Relaxed structures: CaB2S4

In CaB2S4, one Ca atom in 6 was replaced by Na or Sc. All runs used one cell of 42 atoms, in which the atoms and the lattice relaxed.

Na substituting for Ca in CaB2S4 (Cccm), 1 in 6, relaxed in r2SCAN (VASP):
{"group": "C222", "cell": {"a": 9.868, "b": 15.575, "c": 9.846}, "sites": [["B", "8l", 0.2445, 0.1661, 0.2477], ["B", "8l", 0.245, 0.4998, 0.2504], ["B", "8l", 0.2472, 0.1663, 0.75], ["Ca", "2a", 0, 0, 0], ["Ca", "4g", 0, 0.3329, 0], ["Ca", "4h", 0, 0.3327, 0.5], ["Na", "2d", 0, 0, 0.5], ["S", "4k", 0.25, 0.25, 0.1028], ["S", "4k", 0.25, 0.25, 0.3927], ["S", "8l", 0.1046, 0.414, 0.2494], ["S", "8l", 0.1051, 0.2511, 0.7505], ["S", "8l", 0.1064, 0.0808, 0.2487], ["S", "8l", 0.2475, 0.4164, 0.6061], ["S", "8l", 0.2489, 0.4167, 0.8957]]}

Na substituting for Ca in CaB2S4 (Cccm), 1 in 6, relaxed in PBEsol (GPAW):
{"group": "C222", "cell": {"a": 9.728, "b": 15.477, "c": 9.709}, "sites": [["B", "8l", 0.2444, 0.1662, 0.2474], ["B", "8l", 0.2447, 0.4999, 0.2502], ["B", "8l", 0.2472, 0.1663, 0.7502], ["Ca", "2a", 0, 0, 0], ["Ca", "4g", 0, 0.3329, 0], ["Ca", "4h", 0, 0.3327, 0.5], ["Na", "2d", 0, 0, 0.5], ["S", "4k", 0.25, 0.25, 0.1002], ["S", "4k", 0.25, 0.25, 0.3949], ["S", "8l", 0.1021, 0.4139, 0.2493], ["S", "8l", 0.1027, 0.2511, 0.7507], ["S", "8l", 0.104, 0.0807, 0.2486], ["S", "8l", 0.2473, 0.4163, 0.6038], ["S", "8l", 0.2487, 0.4168, 0.8982]]}

Sc substituting for Ca in CaB2S4 (Cccm), 1 in 6, spin-polarized, relaxed in r2SCAN (VASP):
{"group": "C222", "cell": {"a": 9.781, "b": 15.499, "c": 9.81}, "sites": [["B", "8l", 0.242, 0.1665, 0.7485], ["B", "8l", 0.244, 0.1667, 0.2541], ["B", "8l", 0.2477, 0.4997, 0.7481], ["Ca", "2a", 0, 0, 0], ["Ca", "4g", 0, 0.3342, 0], ["Ca", "4h", 0, 0.3335, 0.5], ["S", "4k", 0.25, 0.25, 0.1074], ["S", "4k", 0.25, 0.25, 0.3995], ["S", "8l", 0.1011, 0.0805, 0.2571], ["S", "8l", 0.1039, 0.2541, 0.7491], ["S", "8l", 0.1054, 0.4151, 0.2511], ["S", "8l", 0.2426, 0.0826, 0.6015], ["S", "8l", 0.248, 0.0835, 0.8949], ["Sc", "2d", 0, 0, 0.5]]}

Sc substituting for Ca in CaB2S4 (Cccm), 1 in 6, spin-polarized, relaxed in PBEsol (GPAW):
{"group": "C222", "cell": {"a": 9.623, "b": 15.389, "c": 9.655}, "sites": [["B", "8l", 0.2409, 0.1666, 0.7482], ["B", "8l", 0.2437, 0.1668, 0.2555], ["B", "8l", 0.2484, 0.4996, 0.7476], ["Ca", "2a", 0, 0, 0], ["Ca", "4g", 0, 0.3345, 0], ["Ca", "4h", 0, 0.3343, 0.5], ["S", "4k", 0.25, 0.25, 0.1059], ["S", "4k", 0.25, 0.25, 0.4035], ["S", "8l", 0.0976, 0.0804, 0.2594], ["S", "8l", 0.1013, 0.2548, 0.7488], ["S", "8l", 0.1032, 0.4154, 0.2515], ["S", "8l", 0.24, 0.0826, 0.5979], ["S", "8l", 0.2473, 0.0835, 0.8973], ["Sc", "2d", 0, 0, 0.5]]}
